Relaxed structures: amorphous Sb25Ge5Te70

A learned potential made each cell by melting and quenching, and DFT then relaxed it at 0 K.

A cell of the glass, with its volume free (Ge5Sb24Te68), relaxed in r2SCAN+rVV10:
97
Lattice="15.0334 0 0 0 15.0334 0 0 0 15.0334" pbc="T T T"
Te 6.634 4.552 0.215
Sb 4.137 6.243 0.314
Te 12.151 7.446 0.426
Te 4.376 11.566 0.423
Te 1.688 8.292 0.747
Te 0.32 12.282 0.902
Te 2.801 2.791 1.655
Te 2.674 13.594 1.651
Sb 5.615 2.105 1.826
Te 8.588 12.092 1.83
Ge 11.153 12.537 2.02
Te 0.199 4.867 2.361
Ge 12.862 6.004 2.471
Te 8.653 1.482 2.641
Te 11.317 3.852 2.605
Te 9.029 5.383 2.799
Te 6.633 9.63 2.96
Te 0.7 0.778 3.155
Te 5.161 7.177 3.208
Sb 10.415 8.753 3.151
Te 1.044 9.237 3.34
Te 11.679 14.781 3.317
Te 12.348 10.781 3.566
Te 5.276 14.466 3.639
Te 5.42 3.591 4.223
Sb 4.455 11.447 4.317
Te 14.104 13.76 4.288
Sb 8.041 14.075 4.315
Ge 2.903 7.777 4.483
Te 12.23 7.238 4.715
Sb 8.186 3.281 4.759
Te 8.46 9.159 5.232
Te 2.118 5.467 5.33
Te 2.253 1.686 5.52
Te 12.951 3.646 5.933
Te 2.289 12.899 5.865
Te 6.521 12.085 6.18
Te 4.164 9.181 6.362
Te 14.95 9.389 6.398
Sb 10.5 11.987 6.388
Te 7.686 0.767 6.71
Sb 14.861 1.127 6.92
Te 10.823 2.09 6.857
Sb 5.084 14.53 6.867
Sb 0.011 6.485 7.128
Te 9.343 5.969 7.229
Ge 2.088 10.682 7.181
Te 10.72 9.321 7.308
Sb 6.521 5.626 7.354
Sb 13.061 12.762 7.496
Te 3.896 2.597 7.969
Te 14.507 3.554 8.375
Te 12.055 0.227 8.514
Te 8.945 12.816 8.636
Te 1.853 7.252 9.129
Te 0.694 14.599 9.137
Te 7.091 3.553 9.269
Te 12.642 7.185 9.437
Te 5.788 7.395 9.398
Te 5.995 10.861 9.501
Te 2.024 11.623 9.703
Te 5.664 13.717 9.847
Sb 9.416 5.121 9.901
Sb 14.534 9.405 9.911
Sb 3.007 0.935 10.116
Sb 9.756 10.389 10.075
Te 12.564 11.684 10.096
Sb 3.235 5.037 10.453
Te 8.276 7.534 11.006
Te 9.163 0.999 11.056
Sb 11.52 2.681 11.14
Te 1.266 3.049 11.115
Te 3.871 10.007 11.127
Te 13.725 5.421 11.319
Te 10.879 8.436 12.28
Te 6.372 4.235 12.356
Te 8.465 11.831 12.49
Te 2.155 13.641 12.55
Te 13.271 0.884 12.556
Sb 10.831 13.807 12.594
Te 14.184 9.632 12.735
Sb 4.856 12.844 12.701
Te 2.553 6.598 12.764
Te 4.462 2.217 12.895
Ge 8.429 2.069 13.453
Te 10.669 4.007 13.54
Sb 14.53 6.812 13.765
Te 6.175 0.215 13.903
Te 5.531 8.42 14.09
Sb 1.818 10.665 14.077
Sb 9.726 10.051 14.368
Te 2.265 0.717 14.711
Te 12.255 12.125 14.656
Te 9.81 0.087 14.842
Te 14.664 3.891 14.824
Sb 12.213 2.101 15.021
Te 8.021 7.747 14.99

A cell of the glass, with its volume free (Ge5Sb26Te72), relaxed in r2SCAN+rVV10:
103
Lattice="15.3992 0 0 0 15.3992 0 0 0 15.3992" pbc="T T T"
Te 5.73 9.45 0.049
Te 13.158 10.316 0.024
Te 0.742 5.267 0.202
Sb 7.255 12.438 0.363
Te 12.463 2.74 0.536
Te 3.822 2.671 0.693
Sb 1.523 0.677 0.943
Te 4.476 12.651 1.182
Te 7.801 15.188 1.205
Te 9.671 7.734 1.527
Sb 10.373 10.534 1.548
Te 1.843 7.209 1.886
Sb 13.78 12.295 1.983
Te 10.439 14.319 2.104
Sb 6.972 3.268 2.256
Te 9.678 3.865 2.377
Te 13.268 0.991 2.598
Te 13.075 5.813 2.741
Sb 7.094 8.724 2.659
Te 5.607 5.745 2.824
Sb 14.774 8.568 2.751
Te 0.818 11.114 2.767
Sb 4.861 14.868 3.069
Te 7.987 11.374 3.16
Te 2.015 14.442 3.347
Te 15.359 2.75 3.374
Sb 3.12 4.329 3.37
Te 12.173 10.464 3.78
Te 4.217 9.248 4.072
Sb 11.053 7.201 4.152
Ge 13.967 4.589 4.967
Te 8.573 14.933 4.964
Te 4.233 2.299 5.062
Sb 9.604 4.878 5.178
Te 5.575 13.3 5.323
Te 11.748 2.981 5.445
Te 8.153 8.008 5.535
Te 15.259 8.78 5.544
Te 3.472 11.483 5.627
Te 13.96 14.991 5.624
Sb 1.172 0.837 5.668
Te 2.179 5.688 5.683
Sb 5.462 7.228 5.888
Te 14.715 12.301 5.995
Te 10.013 13.177 6.573
Te 13.023 7.477 6.73
Te 7.503 1.351 6.829
Sb 11.309 9.915 6.762
Sb 7.752 10.954 7.16
Sb 3.402 3.75 7.431
Te 2.053 14.179 7.643
Te 5.249 9.243 7.919
Te 10.403 5.921 7.97
Te 0.749 2.837 8.11
Sb 12.473 4.02 8.088
Te 6.415 4.927 8.125
Te 13.094 11.615 8.146
Te 1.848 7.953 8.251
Ge 8.603 14.903 8.617
Te 4.084 0.426 8.675
Te 6.603 12.986 8.901
Te 9.374 9.639 9.105
Sb 8.609 3.475 9.183
Te 11.215 1.914 9.573
Te 1.148 10.215 9.737
Te 13.835 0.819 9.941
Te 3.553 11.536 9.893
Sb 5.901 7.409 9.966
Sb 1.747 1.072 10.145
Te 3.21 6.328 10.09
Te 7.282 1.159 10.547
Te 12.767 6.083 10.508
Te 10.321 13.491 10.758
Sb 8.002 11.53 11.134
Te 15.352 5.086 11.361
Te 14.714 12.525 11.514
Te 12.979 9.43 11.563
Te 5.211 9.985 11.64
Te 8.774 4.896 11.68
Te 4.961 4.032 11.984
Sb 10.673 7.942 12.184
Ge 8.818 15.11 12.196
Te 2.303 3.108 12.254
Sb 11.46 4.169 12.259
Te 14.296 0.05 12.622
Te 3.026 13.707 12.634
Te 2.464 8.192 12.88
Te 6.747 13.637 12.917
Sb 12.069 11.687 13.014
Sb 15.347 7.003 13.451
Ge 1.018 12.246 13.487
Te 9.496 10.253 13.566
Te 6.927 7.603 13.769
Te 10.186 1.23 13.87
Te 14.639 2.486 14.237
Te 11.551 6.178 14.283
Sb 5.128 5.418 14.488
Te 5.506 0.9 14.659
Te 1.693 10.051 14.832
Te 7.468 3.886 14.935
Te 11.424 14.378 14.852
Ge 3.467 14.65 15.005
Te 15.251 13.841 15.244

A cell of the glass, with its volume free (Ge5Sb24Te68), relaxed in r2SCAN+rVV10:
97
Lattice="15.052 0 0 0 15.052 0 0 0 15.052" pbc="T T T"
Te 11.576 3.383 0.325
Te 10.622 11.527 0.294
Sb 13.323 14.997 0.322
Te 3.547 0.101 0.437
Te 7.921 0.582 0.953
Sb 0.705 3.646 1.044
Ge 4.015 6.282 1.127
Te 6.379 11.855 1.362
Sb 6.466 3.707 1.487
Te 13.058 7.89 1.613
Ge 0.539 8.441 1.858
Sb 3.653 11.088 2.115
Te 10.256 5.204 2.169
Te 13.422 2.671 2.334
Te 9.791 9.341 2.323
Te 14.95 13.723 2.281
Te 10.642 14.447 2.472
Sb 5.581 14.577 2.608
Te 1.86 6.29 2.673
Te 5.933 6.166 2.864
Te 1.924 1.458 3.269
Sb 12.34 9.957 3.478
Te 4.6 2.195 3.708
Sb 8.777 12.096 3.715
Te 0.78 10.059 3.875
Te 12.793 13.652 4.044
Te 3.323 13.099 4.051
Te 10.458 3.231 4.158
Te 9.398 7.267 4.503
Te 6.499 10.344 4.581
Te 7.758 3.138 4.702
Te 13.474 5.971 5.014
Te 7.402 14.3 4.964
Te 3.038 8.455 5.189
Sb 11.806 8.23 5.748
Ge 1.22 2.118 5.821
Te 10.316 11.289 6.014
Te 13.644 2.073 6.05
Sb 5.379 12.424 6.275
Te 2.386 4.286 6.64
Te 10.056 0.579 6.654
Sb 8.124 9.318 6.705
Te 5.472 7.44 6.814
Sb 0.528 6.586 6.977
Te 2.868 10.606 6.991
Te 2.239 0.067 7.107
Te 7.702 4.231 7.191
Sb 11.927 4.401 7.283
Te 13.728 13.038 7.492
Te 5.798 0.612 7.631
Te 14.411 9.426 8.145
Sb 12.353 0.356 8.395
Te 10.06 6.578 8.389
Te 7.052 11.302 8.531
Sb 8.279 1.767 8.633
Sb 4.553 9.109 8.94
Sb 3.649 1.823 9.024
Te 13.92 5.424 9.141
Te 2.662 6.878 9.341
Te 12.706 11.558 9.59
Te 11.325 2.918 9.843
Te 1.687 12.291 9.757
Sb 12.086 7.608 10.054
Ge 5.368 13.325 10.234
Te 14.959 0.696 10.311
Te 10.815 13.748 10.348
Te 5.922 3.6 10.492
Sb 0.51 8.264 10.553
Te 6.678 7.473 10.703
Sb 9.341 4.692 10.86
Te 9.719 10.187 11.19
Te 7.578 14.667 11.195
Te 1.5 3.71 11.419
Te 2.457 10.224 11.415
Te 3.804 0.246 11.498
Ge 7.313 9.615 12.092
Sb 1.12 13.887 12.089
Sb 14.009 2.676 12.223
Te 11.273 6.104 12.363
Te 5.455 11.501 12.459
Sb 6.243 1.701 12.562
Te 11.021 0.285 12.719
Sb 5.308 5.79 12.691
Te 1.522 6.051 13.015
Te 9.148 2.699 13.093
Te 13.557 12.945 13.282
Sb 10.504 9.181 13.741
Te 0.576 1.295 14.196
Te 7.736 5.189 14.198
Te 7.026 13.52 14.153
Te 14.157 5.257 14.278
Te 4.434 8.128 14.396
Te 7.787 8.773 14.509
Te 1.226 9.404 14.582
Te 13.571 10.55 14.903
Te 4.019 3.888 14.99
Te 2.56 12.591 15.012

A cell of the glass, with its volume free (Ge5Sb26Te72), relaxed in r2SCAN+rVV10:
103
Lattice="15.3779 0 0 0 15.3779 0 0 0 15.3779" pbc="T T T"
Te 10.857 10.484 0.517
Te 5.582 5.886 0.636
Te 14.095 3.971 1.041
Te 0.964 12.57 0.963
Te 9.697 14.639 1.032
Te 4.343 14.798 1.01
Te 3.365 9.368 1.15
Sb 6.134 8.567 1.465
Sb 8.092 4.906 1.587
Sb 13.509 0.866 1.732
Te 13.669 13.186 1.657
Te 5.453 1.623 2.288
Te 13.764 9.157 2.289
Te 6.992 11.754 2.341
Te 9.101 7.413 2.656
Te 10.769 2.959 2.828
Sb 0.92 3.538 2.846
Te 0.706 0.684 2.874
Te 1.163 7.119 2.991
Sb 7.948 14.349 3.177
Sb 9.84 10.607 3.311
Sb 12.385 5.208 3.415
Te 3.597 5.845 3.661
Sb 0.868 10.578 3.718
Te 10.626 13.431 3.998
Te 7.049 4.261 4.257
Te 3.637 11.789 4.316
Te 3.781 2.304 4.534
Te 5.195 7.926 4.496
Te 12.109 9.4 4.835
Te 3.629 14.638 4.799
Te 14.796 12.833 4.893
Ge 9.503 3.52 5.03
Te 14.33 3.811 4.977
Ge 7.755 6.914 4.983
Sb 15.038 6.863 5.532
Te 7.775 10.305 5.5
Te 10.895 5.466 6.007
Te 0.656 9.491 6.424
Te 9.371 1.438 6.606
Sb 4.665 10.633 6.736
Sb 13.233 11.222 6.708
Te 13.143 0.055 6.799
Te 10.782 12.895 6.768
Sb 1.716 14.166 6.937
Te 0.284 1.275 6.959
Te 1.924 6.326 7.131
Te 6.67 1.482 7.242
Te 2.853 3.651 7.356
Te 8.966 8.65 7.391
Te 6.196 12.85 7.551
Te 5.749 4.365 7.812
Te 12.925 7.737 8.116
Te 5.218 7.27 8.218
Te 12.733 3.569 8.569
Te 3.584 0.204 8.666
Te 2.698 11.268 8.753
Te 8.672 4.996 8.984
Te 10.482 10.232 9.18
Sb 12.922 14.722 9.554
Te 0.171 13.614 9.745
Ge 6.957 0.312 9.864
Sb 14.969 8.385 9.924
Sb 8.499 12.183 9.904
Sb 4.692 12.892 9.971
Sb 11.65 5.677 10.192
Sb 7.514 7.33 10.173
Te 3.532 8.053 10.293
Te 9.479 1.15 10.549
Sb 1.492 0.716 10.554
Te 13.47 1.898 10.669
Te 6.456 10.529 10.881
Te 5.712 2.418 11.026
Te 2.182 3.936 10.998
Te 13.579 10.4 11.352
Ge 3.774 5.933 11.804
Te 14.07 6.362 11.756
Te 9.967 8.38 11.829
Sb 8.306 3.602 11.883
Te 10.053 12.419 12.333
Te 6.341 6.031 12.583
Te 2.468 10.65 12.567
Te 11.435 3.862 12.665
Te 2.979 14.832 12.675
Te 6.765 14.164 12.949
Te 14.19 14.401 12.862
Sb 9.338 15.271 13.199
Ge 12.628 8.183 13.282
Sb 0.938 4.245 13.565
Sb 5.387 1.175 13.661
Sb 15.245 11.099 13.747
Te 2.277 6.749 13.8
Te 6.855 9.523 14.206
Te 9.086 7.351 14.334
Te 14.051 1.409 14.38
Te 8.068 2.389 14.543
Te 12.386 12.799 14.478
Te 11.508 5.803 14.692
Te 3.797 11.515 14.856
Te 14.916 8.531 15.03
Sb 8.477 11.852 15.1
Sb 1.797 0.399 15.345
Te 2.849 3.084 15.331

A cell of the glass, with its volume free (Ge5Sb24Te68), relaxed in r2SCAN+rVV10:
97
Lattice="15.0182 0 0 0 15.0182 0 0 0 15.0182" pbc="T T T"
Sb 3.162 10.301 0.047
Te 10.271 10.424 0.028
Te 9.823 3.837 0.109
Sb 14.136 2.992 0.333
Sb 5.257 6.471 0.712
Te 0.857 0.763 0.856
Te 7.906 7.31 1
Sb 7.128 2.463 1.07
Te 0.74 7.707 1.133
Te 12.1 0.321 1.174
Te 6.581 11.887 1.403
Te 1.377 12.17 1.544
Te 4.829 0.626 1.6
Sb 9.821 13.71 1.665
Te 11.412 8.277 1.797
Sb 14.148 9.911 1.863
Te 4.786 10.044 2.515
Te 12.491 5.626 2.749
Sb 10.675 3.055 2.753
Te 3.094 4.195 2.758
Te 8.724 0.735 3.34
Te 6.302 4.596 3.496
Te 11.584 12.178 3.643
Te 14.125 13.693 3.588
Ge 1.044 7.299 3.688
Te 8.843 10.605 3.834
Sb 3.444 1.512 3.938
Ge 2.551 11.37 3.87
Te 0.464 4.701 4.288
Te 8.98 4.671 4.43
Te 4.209 13.38 4.461
Te 3.526 7.388 4.584
Te 14.568 9.171 4.676
Te 12.709 1.426 4.989
Te 5.718 2.338 5.449
Te 7.817 12.738 5.52
Te 13.071 5.713 5.559
Sb 9.713 8.391 5.552
Sb 10.407 14.288 5.617
Te 0.206 12.504 5.803
Te 6.933 8.218 6.141
Te 3.076 9.371 6.445
Sb 11.321 3.16 6.77
Sb 2.124 4.681 6.79
Te 1.604 1.844 6.86
Sb 3.302 13.832 7.072
Te 5.845 0.013 7.338
Te 9.121 1.337 7.378
Sb 14.137 14.979 7.519
Te 10.428 10.137 7.608
Te 6.715 5.789 7.666
Sb 7.648 10.795 7.935
Te 11.925 13.158 7.936
Te 14.767 5.195 8.214
Te 13.986 8.45 8.267
Te 10.382 6.308 8.391
Te 4.562 11.675 8.573
Te 2.938 7.62 8.784
Te 12.856 2.234 9.075
Te 6.661 2.994 9.116
Te 14.859 10.918 9.255
Te 4.089 3.975 9.545
Sb 10.666 0.248 9.667
Te 2.426 1.677 9.739
Ge 8.101 6.865 9.658
Te 8.519 12.931 9.756
Te 0.622 14.034 9.848
Ge 12.132 7.588 9.935
Te 6.886 9.075 10.186
Sb 5.818 13.621 10.4
Sb 2.232 9.877 10.499
Te 10.907 9.587 11.054
Te 9.65 2.684 11.231
Sb 0.315 4.312 11.297
Te 2.622 6.118 11.428
Te 12.627 5.57 11.579
Te 7.106 1.61 11.672
Te 8.275 5.935 12.076
Te 0.792 8.176 12.286
Te 11.028 13.397 12.361
Te 3.469 0.944 12.526
Te 6.335 11.765 12.505
Te 2.023 12.255 12.697
Te 13.296 2.215 12.801
Sb 0.692 14.784 12.958
Sb 7.859 8.49 13.381
Ge 11.946 9.306 13.409
Te 4.962 8.248 13.471
Te 14.266 10.508 13.533
Sb 10.551 1.305 13.766
Te 5.662 4.114 14.092
Te 1.038 4.697 14.087
Te 13.115 13.17 14.187
Te 12.07 6.834 14.317
Te 7.791 0.132 14.382
Sb 4.571 12.723 14.479
Sb 3.172 2.542 14.983

A cell of the glass, with its volume free (Ge5Sb26Te72), relaxed in r2SCAN+rVV10:
103
Lattice="15.4227 0 0 0 15.4227 0 0 0 15.4227" pbc="T T T"
Sb 0.108 0.581 0.046
Te 11.282 0.553 0.124
Te 7.476 4.559 0.62
Sb 4.482 6.328 0.684
Te 8.506 14.47 0.685
Te 6.151 8.801 0.841
Te 2.115 14.259 0.883
Sb 11.957 5.22 1.025
Te 5.741 13.968 1.031
Sb 12.107 12.415 1.515
Te 6.673 2.152 1.892
Te 14.254 1.6 2.342
Te 9.811 7.436 2.4
Te 14.313 10.879 2.357
Te 2.338 2.802 2.555
Sb 1.788 8.756 2.691
Te 3.628 10.94 2.714
Te 8.259 11.416 2.922
Te 13.839 5.455 3.167
Sb 8.223 5.222 3.274
Sb 1.43 12.805 3.294
Te 10.258 3.216 3.41
Sb 9.514 13.888 3.509
Te 4.844 3.306 3.638
Te 3.563 6.879 3.786
Sb 12.885 8.375 4.085
Te 14.412 14.776 4.099
Ge 5.654 12.908 4.228
Te 6.257 8.372 4.419
Te 3.376 14.682 4.387
Te 7.202 15.191 4.619
Ge 11.903 4.687 4.805
Te 8.627 9.993 5.285
Te 12.983 11.056 5.259
Te 10.776 6.926 5.621
Te 15.032 8.395 5.908
Sb 3.818 9.969 5.866
Te 1.421 2.365 6.032
Te 0.663 5.798 6.007
Sb 11.657 0.431 6.199
Ge 0.315 15.4 6.346
Te 1.32 11.504 6.398
Te 10.29 13.124 6.361
Te 4.645 5.121 6.608
Te 12.897 3.257 6.693
Te 5.487 12 6.872
Sb 2.578 13.928 6.996
Te 6.713 3.265 7.141
Te 6.626 7.003 7.09
Te 5.189 1.005 7.404
Sb 7.986 14.437 7.43
Te 9.588 1.335 7.927
Te 12.259 10.248 8.006
Te 13.731 15.227 8.087
Te 3.495 8.523 8.359
Te 8.83 9.134 8.52
Sb 12.52 5.615 8.56
Te 9.641 5.048 8.815
Te 0.3 5.643 8.754
Sb 0.892 2.743 8.852
Sb 14.413 11.627 9.236
Te 3.382 3.592 9.911
Sb 2.512 10.644 9.975
Te 1.693 15.244 10.019
Sb 6.238 9.413 10.127
Te 6.438 6.586 10.171
Te 9.345 13.493 10.181
Sb 4.561 1.028 10.289
Sb 10.333 10.848 10.368
Te 13.078 3.556 10.485
Te 0.061 9.317 10.482
Ge 9.346 7.115 10.561
Te 12.304 7.812 10.708
Te 5.358 13.109 10.69
Te 7.118 2.326 10.932
Sb 10.236 3.157 11.052
Te 12.957 12.449 11.542
Sb 3.293 6.693 11.572
Te 0.714 1.632 11.933
Te 13.592 0.697 12.094
Te 3.864 9.485 12.194
Te 8.071 9.981 12.35
Te 1.276 13.042 12.377
Sb 7.55 12.914 12.468
Te 0.72 5.688 12.553
Sb 12.842 5.79 12.686
Ge 3.853 13.589 12.844
Te 10.339 0.708 12.967
Te 10.033 5.15 13.081
Sb 13.591 10.24 13.227
Te 7.109 0.821 13.312
Te 5.26 5.788 13.329
Te 4.17 0.68 13.542
Te 5.104 12.012 14.586
Te 0.239 11.631 14.695
Te 11.186 10.907 14.802
Te 13.4 14.081 14.864
Te 13.775 3.432 15.003
Te 13.211 7.446 15.169
Te 8.492 7.721 15.341
Te 2.752 3.678 15.38
Sb 0.423 5.567 15.38
Te 2.327 8.114 15.384
